Relaxed structures from a DFT study of these cases:
- a regular Si-Si bond with added H near the interface of SiO2 on Si(001) (model 2)
- a regular Si-Si bond near the interface of SiO2 on Si(001) (model 2)

They can include metastable forms and reference structures, such as a clean host or a free molecule. Learned potentials proposed many of the starting structures, and made any amorphous part.

A periodic cell (H7O84Si167, charge -1), relaxed in HSE06:
258
Lattice="12.1738 0 0 0 12.1738 0 0.0833 -0.0539 29.9199" pbc="T T T"
H 12.112 8.155 0.062
Si 9.062 6.935 0.219
Si 7.039 10.738 0.549
Si 4.121 5.249 0.682
O 7.85 7.916 0.681
Si 0.946 0.398 0.831
O 8.616 5.56 0.94
Si 10.068 3.001 1.109
O 3.908 6.799 1.079
Si 11.159 7.741 1.104
H 3.54 1.224 1.159
Si 4.927 1.752 1.241
Si 0.027 4.091 1.235
O 2.059 11.422 1.161
Si 10.925 11.631 1.276
O 3.005 9.097 1.894
Si 7.327 8.835 1.954
Si 6.167 0.045 2.222
Si 8.751 4.584 2.249
Si 1.145 2.33 2.301
Si 4.757 3.755 2.378
Si 3.561 7.651 2.427
Si 9.94 1.14 2.495
Si 12.062 6.062 2.477
Si 11.007 9.642 2.478
Si 2.53 10.558 2.465
Si 6.756 4.266 3.545
Si 5.606 8.002 3.519
Si 7.948 0.653 3.643
Si 9.045 9.181 3.628
Si 4.373 11.49 3.619
Si 2.972 2.999 3.68
Si 1.811 6.673 3.705
Si 10.287 5.451 3.834
Si 0.653 10.213 3.834
Si 11.666 1.806 3.882
Si 6.15 6.123 4.9
Si 3.7 1.159 4.972
Si 7.329 2.47 4.993
Si 2.409 4.834 5.048
Si 4.96 9.714 5.023
Si 8.509 10.988 5.022
Si 9.654 7.344 5.051
Si 0.069 12.098 5.132
Si 10.99 3.647 5.165
Si 1.24 8.422 5.173
Si 5.508 1.822 6.347
Si 4.311 5.472 6.303
Si 1.921 0.556 6.413
Si 9.129 3.024 6.43
Si 7.874 6.696 6.409
Si 11.518 7.879 6.435
Si 3.125 9.086 6.401
Si 6.724 10.355 6.409
Si 10.353 11.532 6.402
Si 0.638 4.269 6.484
Si 6.117 0.008 7.738
Si 4.911 3.653 7.707
Si 3.701 7.262 7.738
Si 9.759 1.183 7.761
Si 1.283 2.396 7.758
Si 8.521 4.865 7.765
Si 12.16 6.083 7.819
Si 7.297 8.525 7.767
Si 10.951 9.721 7.777
Si 2.51 10.911 7.768
Si 7.941 0.572 9.113
Si 11.616 1.778 9.094
Si 3.102 3.032 9.101
Si 6.71 4.241 9.124
Si 1.857 6.709 9.112
Si 5.485 7.903 9.125
Si 9.123 9.112 9.123
Si 0.641 10.328 9.094
Si 4.32 11.556 9.119
Si 10.334 5.458 9.156
Si 10.982 3.591 10.443
Si 2.482 4.868 10.44
Si 3.697 1.195 10.476
Si 7.321 2.384 10.462
Si 6.126 6.092 10.473
Si 9.731 7.313 10.493
Si 1.233 8.532 10.483
Si 4.899 9.736 10.487
Si 8.54 10.933 10.493
Si 0.047 12.135 10.479
Si 1.879 0.57 11.847
Si 9.164 2.953 11.796
Si 0.639 4.26 11.757
Si 4.305 5.482 11.812
Si 11.557 7.94 11.833
Si 3.05 9.184 11.834
Si 10.396 11.505 11.835
Si 5.516 1.763 11.852
Si 7.922 6.711 11.867
Si 6.727 10.307 11.86
Si 1.266 2.448 13.105
Si 4.952 3.64 13.149
Si 8.591 4.818 13.081
Si 12.131 6.064 13.094
Si 3.686 7.347 13.117
Si 9.744 1.123 13.186
Si 6.056 12.085 13.247
Si 7.406 8.559 13.282
Si 10.981 9.733 13.284
Si 2.448 10.95 13.313
Si 1.786 6.782 14.343
Si 11.615 1.824 14.431
Si 3.104 3.049 14.449
Si 6.878 4.051 14.459
Si 10.313 5.501 14.486
Si 5.47 8.027 14.493
Si 7.928 0.387 14.56
Si 9.251 9.046 14.734
Si 0.608 10.367 14.705
Si 4.268 11.512 14.733
Si 2.407 4.956 15.607
O 6.655 5.116 15.671
Si 7.418 2.255 15.822
Si 10.924 3.613 15.755
Si 3.652 1.299 15.914
Si 1.198 8.422 15.944
Si 12.17 0.151 15.96
Si 9.511 7.079 16.002
Si 5.897 6.469 16.131
Si 4.857 9.615 16.131
Si 8.565 10.897 16.119
Si 0.555 4.481 16.923
Si 11.577 7.332 17.038
Si 3.832 6.059 17.073
H 6.756 7.15 17.119
Si 10.134 0.248 17.189
Si 5.526 2.002 17.162
Si 9.343 2.557 17.15
Si 1.788 0.928 17.297
Si 3.148 8.326 17.297
Si 6.774 10.002 17.525
O 12.216 5.903 17.565
O 5.253 3.417 17.92
H 2.175 11.988 18.198
O 5.89 0.931 18.325
Si 1.448 3.006 18.474
O 11.368 8.112 18.461
O 9.106 3.295 18.628
Si 4.206 4.413 18.655
O 2.957 8.636 18.909
O 2.887 3.544 19.049
Si 6.01 11.648 18.999
O 9.927 10.164 19.155
Si 10.516 11.652 19.349
O 8.843 7.866 19.418
Si 7.305 8.448 19.359
Si 10.269 8.633 19.487
O 6.268 7.195 19.553
O 4.551 11.31 19.638
O 0.456 2.933 19.758
O 12.078 11.684 19.835
O 4.903 4.95 20.014
Si 8.899 3.2 20.23
O 7.068 11.727 20.229
Si 2.93 8.342 20.498
O 9.664 0.097 20.584
O 7.894 1.988 20.565
Si 5.375 6.368 20.623
H 7.122 9.272 20.574
O 2.34 0.001 20.799
O 10.316 2.913 20.95
O 10.982 8.636 20.933
Si 8.144 0.458 21.005
O 8.234 4.497 20.952
O 4.043 7.243 20.952
O 1.444 7.904 20.951
Si 3.666 11.247 20.978
Si 11.899 2.759 21.171
Si 0.759 12.104 21.151
O 3.255 9.719 21.269
O 0.183 1.318 21.74
Si 12.19 7.902 21.702
O 11.718 6.365 21.81
O 6.277 5.965 21.922
O 4.558 11.725 22.231
O 0.139 3.846 22.278
Si 7.332 4.779 22.279
O 0.631 10.992 22.29
H 7.995 0.272 22.451
O 6.588 3.409 22.748
Si 12.01 5.273 22.942
O 0.095 8.633 23.159
Si 12.217 10.204 23.546
O 8.245 5.215 23.556
O 1.142 5.768 23.733
Si 4.605 0.005 23.768
O 4.97 1.569 23.762
O 10.71 10.744 23.803
O 10.81 5.279 24.009
Si 6.112 2.644 24.09
O 3.156 11.908 24.432
Si 9.413 4.79 24.599
O 5.718 11.392 24.621
O 9.536 3.18 24.744
O 7.324 1.864 24.845
O 8.209 10.627 24.791
O 0.973 10.48 24.851
O 3.227 5.222 25.034
O 5.598 6.356 24.966
O 6.32 8.876 24.968
Si 9.726 11.095 25.032
O 5.476 3.747 25.071
O 9.652 0.536 25.227
Si 1.643 5.4 25.203
Si 8.829 1.915 25.449
Si 6.725 10.388 25.356
Si 4.737 5.097 25.5
Si 2.382 10.972 25.485
O 0.974 3.978 25.64
Si 6.038 7.599 25.894
O 3.303 9.707 25.895
O 9.181 5.472 26.056
O 1.268 6.62 26.204
O 10.311 10.19 26.235
O 2.908 2.436 26.565
O 7.363 7.241 26.743
Si 1.383 2.907 26.79
O 0.448 1.561 26.85
O 4.844 7.905 26.936
O 2.131 11.752 26.873
O 8.78 2.214 27.033
O 6.66 10.542 26.985
O 4.735 5.145 27.116
H 3.626 2.634 27.172
Si 8.27 6.019 27.276
Si 3.724 8.997 27.294
O 12.017 8.505 27.506
Si 1.087 7.429 27.594
Si 11.127 9.876 27.58
Si 0.902 0.226 27.684
O 7.302 4.803 27.757
O 2.42 8.293 27.935
O 12.005 11.207 27.865
O 5.428 2.905 28.093
O 1.177 3.689 28.17
Si 5.771 4.495 28.153
O 5.495 0.282 28.289
O 4.42 10.043 28.328
Si 5.832 10.859 28.369
O 9.294 0.153 28.526
Si 8.879 1.715 28.55
O 9.139 6.575 28.529
O 0.917 6.276 28.735
O 10.008 9.787 28.769
Si 5.86 1.664 29.055
O 1.283 0.721 29.179
O 7.453 1.807 29.296
Si 1.314 4.793 29.318
O 9.867 2.648 29.42
O 5.489 5.114 29.607
Si 9.403 11.089 29.603
O 2.876 4.746 29.792

A periodic cell (H7O84Si167, charge -1), relaxed in HSE06:
258
Lattice="12.1738 0 0 0 12.1738 0 0.0833 -0.0539 29.9199" pbc="T T T"
H 12.1 8.163 0.071
Si 9.055 6.943 0.23
Si 7.034 10.745 0.555
Si 4.113 5.252 0.689
O 7.842 7.923 0.692
Si 0.94 0.405 0.838
O 8.608 5.568 0.949
Si 10.059 3.008 1.111
O 3.891 6.8 1.091
Si 11.15 7.749 1.116
H 3.531 1.231 1.161
Si 4.919 1.756 1.247
Si 0.018 4.1 1.244
O 2.05 11.427 1.172
Si 10.918 11.639 1.283
O 2.99 9.099 1.907
Si 7.317 8.843 1.963
Si 6.155 0.048 2.23
Si 1.135 2.337 2.309
Si 8.74 4.59 2.256
Si 4.747 3.759 2.386
Si 3.548 7.654 2.439
Si 9.928 1.148 2.498
Si 12.05 6.069 2.488
Si 10.997 9.651 2.487
Si 2.519 10.562 2.477
Si 5.593 8.009 3.529
Si 7.935 0.662 3.65
Si 6.745 4.274 3.554
Si 9.033 9.191 3.637
Si 4.36 11.495 3.631
Si 2.962 3.006 3.689
Si 1.798 6.677 3.72
Si 10.274 5.458 3.843
Si 0.64 10.219 3.845
Si 11.653 1.814 3.886
Si 6.136 6.13 4.91
Si 3.685 1.166 4.985
Si 7.315 2.479 5.003
Si 4.945 9.719 5.037
Si 8.495 10.997 5.029
Si 2.395 4.837 5.062
Si 9.64 7.353 5.058
Si 0.052 12.106 5.139
Si 10.977 3.653 5.171
Si 1.226 8.429 5.185
Si 4.296 5.482 6.316
Si 1.9 0.564 6.423
Si 5.494 1.832 6.359
Si 9.118 3.033 6.438
Si 7.86 6.706 6.418
Si 11.502 7.888 6.443
Si 3.108 9.095 6.416
Si 6.712 10.364 6.419
Si 10.338 11.542 6.41
Si 0.621 4.269 6.497
Si 6.105 0.017 7.748
Si 4.891 3.663 7.721
Si 9.745 1.193 7.772
Si 1.253 2.394 7.779
Si 8.509 4.875 7.772
Si 12.144 6.089 7.824
Si 3.686 7.273 7.754
Si 7.286 8.535 7.779
Si 10.935 9.731 7.784
Si 2.488 10.924 7.781
Si 7.931 0.583 9.122
Si 11.587 1.775 9.13
Si 3.074 3.041 9.111
Si 6.697 4.25 9.129
Si 1.834 6.72 9.123
Si 5.472 7.918 9.137
Si 9.113 9.121 9.136
Si 0.617 10.341 9.107
Si 4.302 11.573 9.123
Si 10.323 5.465 9.164
Si 2.446 4.875 10.449
Si 3.678 1.21 10.485
Si 7.304 2.393 10.469
Si 10.95 3.602 10.468
Si 6.117 6.102 10.477
Si 9.729 7.319 10.501
Si 1.211 8.547 10.492
Si 4.885 9.761 10.492
Si 8.535 10.946 10.505
Si 12.19 12.126 10.522
Si 9.127 2.969 11.823
Si 0.606 4.265 11.785
Si 4.282 5.485 11.795
Si 3.03 9.207 11.828
Si 1.866 0.576 11.858
Si 5.498 1.791 11.859
Si 7.917 6.731 11.868
Si 11.544 7.954 11.859
Si 6.713 10.35 11.857
Si 10.368 11.481 11.901
Si 1.256 2.45 13.119
Si 8.531 4.832 13.111
Si 12.11 6.08 13.124
Si 3.657 7.35 13.078
Si 9.729 1.14 13.21
Si 4.928 3.665 13.155
Si 7.38 8.595 13.252
Si 2.436 10.958 13.323
Si 6.049 12.125 13.255
Si 10.943 9.689 13.373
Si 1.803 6.756 14.343
Si 11.619 1.808 14.448
Si 5.463 7.978 14.429
Si 3.099 3.045 14.459
Si 6.748 4.284 14.522
Si 10.291 5.453 14.495
Si 7.889 0.51 14.589
Si 0.616 10.351 14.735
Si 4.274 11.503 14.731
Si 9.152 9.015 14.815
Si 2.535 4.982 15.635
Si 6.251 6.243 15.75
Si 7.409 2.443 15.83
Si 10.98 3.612 15.772
Si 3.673 1.295 15.925
Si 1.232 8.386 15.938
Si 12.172 0.144 15.988
Si 9.376 6.868 16.126
Si 4.883 9.57 16.083
Si 8.517 10.956 16.116
O 7.642 6.885 16.356
Si 0.628 4.513 16.922
Si 4.182 6.04 16.974
Si 11.567 7.314 17.021
Si 10.114 0.269 17.197
Si 5.567 1.998 17.164
Si 9.36 2.595 17.16
H 9.457 5.783 17.205
Si 3.24 8.241 17.247
Si 1.803 0.94 17.313
Si 6.767 9.978 17.503
O 0.08 5.915 17.574
O 5.315 3.36 18.015
H 2.188 11.999 18.214
O 5.989 0.875 18.252
O 11.396 8.133 18.431
Si 1.478 3.033 18.478
O 9.122 3.295 18.65
Si 4.276 4.425 18.647
O 3.018 8.525 18.862
O 2.912 3.62 19.012
Si 6.031 11.619 18.984
O 9.95 10.174 19.151
O 8.88 7.862 19.336
Si 7.329 8.414 19.292
Si 10.519 11.668 19.354
O 6.297 7.152 19.477
Si 10.298 8.641 19.461
O 4.557 11.365 19.622
O 0.506 2.965 19.778
O 12.086 11.714 19.827
O 4.909 4.959 20.039
Si 8.92 3.19 20.248
O 7.087 11.708 20.217
Si 2.962 8.322 20.463
H 7.146 9.222 20.521
O 9.674 0.085 20.607
O 7.911 1.98 20.586
Si 5.416 6.38 20.607
O 2.35 0.022 20.797
O 10.344 2.902 20.949
O 1.476 7.884 20.926
O 11.006 8.622 20.909
Si 8.147 0.442 21.011
O 8.267 4.491 20.971
O 4.106 7.275 20.961
Si 3.671 11.26 20.958
Si 0.769 12.12 21.147
Si 11.927 2.772 21.179
O 3.247 9.729 21.19
O 0.206 1.331 21.747
Si 12.22 7.898 21.68
O 11.74 6.365 21.809
O 6.333 6 21.902
O 4.556 11.698 22.231
O 0.146 3.852 22.3
Si 7.354 4.793 22.284
O 0.635 11.001 22.277
H 7.977 0.247 22.453
O 6.582 3.436 22.747
Si 12.02 5.283 22.953
O 0.123 8.638 23.133
Si 12.229 10.206 23.533
O 8.255 5.218 23.572
O 4.99 1.564 23.737
O 1.15 5.78 23.746
Si 4.615 0.001 23.762
O 10.72 10.735 23.801
O 10.817 5.296 24.017
Si 6.117 2.65 24.08
O 3.168 11.92 24.438
Si 9.425 4.797 24.613
O 5.729 11.392 24.617
O 7.338 1.878 24.829
O 9.555 3.186 24.756
O 0.985 10.484 24.837
O 8.218 10.625 24.794
O 3.231 5.227 25.046
O 5.606 6.351 24.967
O 6.328 8.875 24.972
Si 9.735 11.095 25.029
O 5.466 3.737 25.073
O 9.659 0.538 25.218
Si 1.647 5.405 25.215
Si 8.838 1.919 25.445
Si 6.733 10.389 25.357
Si 4.743 5.094 25.504
Si 2.387 10.98 25.483
O 0.979 3.981 25.647
Si 6.041 7.598 25.895
O 3.307 9.715 25.896
O 9.188 5.475 26.071
O 1.27 6.622 26.218
O 10.32 10.198 26.238
O 2.903 2.437 26.597
O 7.362 7.24 26.75
Si 1.377 2.914 26.804
O 0.444 1.567 26.86
O 4.842 7.906 26.931
O 2.126 11.757 26.871
O 8.775 2.208 27.032
O 6.664 10.548 26.986
O 4.745 5.148 27.12
H 3.623 2.657 27.193
Si 8.272 6.022 27.287
Si 3.726 9.001 27.292
O 12.018 8.511 27.515
Si 1.088 7.437 27.605
Si 11.128 9.882 27.587
Si 0.902 0.231 27.69
O 7.307 4.805 27.774
O 2.422 8.302 27.937
O 12.006 11.212 27.877
O 5.427 2.912 28.104
O 1.155 3.702 28.179
Si 5.774 4.501 28.165
O 5.494 0.287 28.292
O 4.424 10.045 28.327
Si 5.835 10.865 28.37
O 9.293 0.156 28.531
O 9.138 6.585 28.54
Si 8.876 1.718 28.552
O 0.92 6.288 28.751
O 10.005 9.793 28.773
Si 5.858 1.667 29.063
O 1.285 0.725 29.186
O 7.451 1.81 29.3
Si 1.307 4.801 29.329
O 9.861 2.655 29.421
O 5.482 5.124 29.616
Si 9.399 11.093 29.609
O 2.871 4.744 29.795

A periodic cell (H6O84Si167), relaxed in r2SCAN:
257
Lattice="12.1738 0 0 0 12.1738 0 0.0833 -0.0539 29.9199" pbc="T T T"
H 12.133 8.178 0.047
Si 9.078 6.949 0.199
Si 7.034 10.746 0.534
Si 4.113 5.244 0.66
O 7.861 7.933 0.651
Si 0.941 0.405 0.81
O 8.613 5.575 0.92
O 3.867 6.795 1.046
H 3.535 1.226 1.11
Si 10.07 3.006 1.084
Si 11.174 7.753 1.081
O 2.051 11.418 1.133
Si 4.92 1.758 1.213
Si 0.033 4.093 1.21
Si 10.915 11.641 1.25
Si 7.325 8.838 1.93
O 2.995 9.096 1.875
Si 6.156 0.051 2.205
Si 8.742 4.588 2.222
Si 1.141 2.33 2.289
Si 4.743 3.755 2.364
Si 3.548 7.645 2.404
Si 2.521 10.56 2.444
Si 9.928 1.147 2.474
Si 12.063 6.064 2.452
Si 11.002 9.652 2.455
Si 6.747 4.266 3.525
Si 5.597 7.992 3.494
Si 7.938 0.656 3.629
Si 9.041 9.181 3.611
Si 4.363 11.489 3.604
Si 2.964 2.997 3.672
Si 1.804 6.668 3.692
Si 10.283 5.453 3.811
Si 0.645 10.216 3.818
Si 11.655 1.807 3.867
Si 6.138 6.118 4.886
Si 3.688 1.155 4.965
Si 7.316 2.473 4.983
Si 2.399 4.831 5.041
Si 9.648 7.343 5.036
Si 4.948 9.704 5.003
Si 8.502 10.986 5.008
Si 10.982 3.65 5.149
Si 0.059 12.1 5.12
Si 1.229 8.421 5.155
Si 5.494 1.821 6.342
Si 4.3 5.468 6.297
Si 1.908 0.552 6.407
Si 9.122 3.027 6.416
Si 7.866 6.694 6.394
Si 11.512 7.878 6.425
Si 3.113 9.078 6.388
Si 6.714 10.349 6.392
Si 10.348 11.53 6.394
Si 0.627 4.264 6.478
Si 6.105 0 7.725
Si 9.754 1.185 7.749
Si 4.889 3.651 7.711
Si 3.687 7.257 7.733
Si 1.27 2.391 7.758
Si 8.51 4.865 7.758
Si 12.15 6.081 7.814
Si 7.289 8.52 7.758
Si 10.95 9.718 7.775
Si 2.492 10.901 7.757
Si 7.934 0.572 9.092
Si 11.607 1.766 9.098
Si 3.077 3.033 9.117
Si 6.697 4.238 9.117
Si 1.844 6.703 9.116
Si 5.473 7.9 9.117
Si 9.119 9.106 9.116
Si 0.636 10.319 9.108
Si 4.299 11.55 9.101
Si 10.326 5.452 9.152
Si 7.306 2.374 10.449
Si 10.975 3.584 10.444
Si 3.675 1.179 10.469
Si 2.45 4.873 10.467
Si 6.107 6.088 10.468
Si 9.729 7.306 10.493
Si 1.237 8.52 10.505
Si 4.878 9.736 10.473
Si 8.537 10.936 10.473
Si 0.04 12.126 10.496
Si 5.498 1.747 11.832
Si 9.155 2.926 11.78
Si 0.603 4.256 11.802
Si 4.292 5.476 11.823
Si 6.707 10.34 11.818
Si 10.381 11.487 11.845
Si 1.871 0.568 11.869
Si 7.909 6.712 11.854
Si 11.553 7.924 11.853
Si 3.059 9.176 11.862
Si 8.555 4.791 13.046
Si 1.264 2.448 13.143
Si 4.919 3.609 13.128
Si 9.733 1.105 13.194
Si 12.107 6.07 13.162
Si 3.701 7.332 13.158
Si 7.369 8.596 13.219
Si 6.045 12.088 13.243
Si 10.984 9.713 13.305
Si 2.438 10.942 13.337
Si 11.606 1.796 14.443
Si 6.858 3.979 14.404
Si 1.796 6.767 14.395
Si 3.103 3.07 14.496
Si 10.231 5.442 14.516
Si 5.513 8.048 14.52
Si 7.916 0.375 14.565
Si 9.168 9.109 14.707
Si 0.595 10.36 14.746
Si 4.264 11.529 14.739
O 6.588 5.039 15.621
Si 2.565 5.022 15.696
Si 7.443 2.245 15.822
Si 10.971 3.594 15.776
Si 3.666 1.307 15.945
Si 12.164 0.147 16.005
Si 9.355 7.122 15.952
Si 1.139 8.391 15.981
Si 6.304 6.548 16.115
Si 4.827 9.633 16.137
Si 8.534 10.911 16.158
Si 0.621 4.493 16.935
Si 4.118 6.16 17.134
Si 11.47 7.306 17.118
Si 10.126 0.244 17.242
Si 5.561 2 17.182
Si 9.365 2.562 17.174
Si 1.803 0.92 17.331
Si 3.143 8.322 17.342
Si 6.746 9.983 17.55
O 12.123 5.87 17.559
O 5.318 3.413 17.958
H 2.186 11.971 18.227
O 5.933 0.915 18.333
Si 1.475 3.01 18.498
O 11.309 8.061 18.543
O 9.099 3.339 18.624
Si 4.275 4.424 18.683
O 2.952 8.661 18.943
O 2.921 3.585 19.018
Si 6.016 11.637 19.029
O 9.896 10.16 19.189
Si 7.258 8.425 19.388
Si 10.502 11.645 19.404
O 6.244 7.147 19.52
O 8.805 7.863 19.473
Si 10.227 8.638 19.571
O 4.547 11.312 19.644
O 0.5 2.937 19.791
O 12.074 11.655 19.857
O 4.92 4.91 20.087
Si 8.899 3.209 20.233
O 7.079 11.71 20.255
O 7.895 1.985 20.534
Si 2.929 8.352 20.537
H 7.027 9.238 20.603
O 9.665 0.083 20.653
Si 5.373 6.355 20.653
O 2.341 0.002 20.804
O 10.324 2.898 20.926
Si 8.135 0.469 21.036
O 8.241 4.506 20.959
O 4.04 7.237 20.963
O 1.433 7.927 20.97
O 10.962 8.66 21
Si 3.673 11.255 20.999
Si 11.904 2.746 21.189
Si 0.763 12.085 21.174
O 3.275 9.724 21.307
Si 12.186 7.904 21.742
O 0.171 1.297 21.754
O 11.717 6.361 21.803
O 6.304 5.999 21.941
O 4.58 11.756 22.23
O 0.129 3.835 22.297
Si 7.345 4.793 22.296
O 0.659 10.958 22.302
H 7.955 0.326 22.482
O 6.595 3.421 22.75
Si 12.021 5.275 22.947
O 0.103 8.616 23.206
O 8.265 5.231 23.562
Si 12.223 10.197 23.571
O 1.169 5.779 23.706
Si 4.603 0.028 23.778
O 4.962 1.595 23.775
O 10.714 10.751 23.787
O 10.833 5.297 24.024
Si 6.125 2.65 24.098
O 3.142 11.916 24.414
Si 9.434 4.791 24.603
O 5.712 11.412 24.634
O 9.553 3.176 24.715
O 7.341 1.847 24.824
O 8.209 10.652 24.767
O 6.326 8.889 24.949
O 0.967 10.489 24.881
O 3.253 5.213 25.007
O 5.619 6.363 24.957
Si 9.731 11.099 25.023
O 5.521 3.757 25.098
O 9.678 0.541 25.231
Si 1.668 5.398 25.18
Si 6.731 10.401 25.348
Si 8.844 1.917 25.435
Si 4.759 5.105 25.502
Si 2.393 10.976 25.488
O 0.99 3.971 25.595
Si 6.058 7.612 25.883
O 3.323 9.707 25.873
O 9.203 5.46 26.062
O 1.295 6.616 26.187
O 10.309 10.177 26.218
O 2.928 2.45 26.55
O 7.392 7.257 26.723
O 0.464 1.551 26.806
Si 1.391 2.905 26.756
O 4.867 7.914 26.934
O 2.162 11.75 26.886
O 8.78 2.238 27.016
O 6.681 10.54 26.98
O 4.735 5.169 27.119
H 3.638 2.648 27.171
Si 8.286 6.028 27.267
Si 3.737 9.002 27.281
O 12.025 8.498 27.483
Si 1.101 7.428 27.578
Si 11.134 9.87 27.562
Si 0.91 0.228 27.665
O 7.312 4.819 27.756
O 12.012 11.207 27.842
O 2.431 8.299 27.922
O 5.44 2.92 28.073
O 1.151 3.69 28.133
Si 5.779 4.512 28.149
O 5.512 0.297 28.259
O 4.419 10.062 28.313
Si 5.838 10.87 28.354
O 9.288 0.15 28.484
Si 8.884 1.72 28.527
O 9.167 6.588 28.512
O 0.93 6.276 28.723
O 10.011 9.782 28.753
Si 5.872 1.677 29.036
O 1.277 0.743 29.16
O 7.466 1.822 29.291
Si 1.32 4.783 29.288
O 9.889 2.643 29.393
O 5.503 5.123 29.611
Si 9.398 11.091 29.573
O 2.892 4.713 29.741
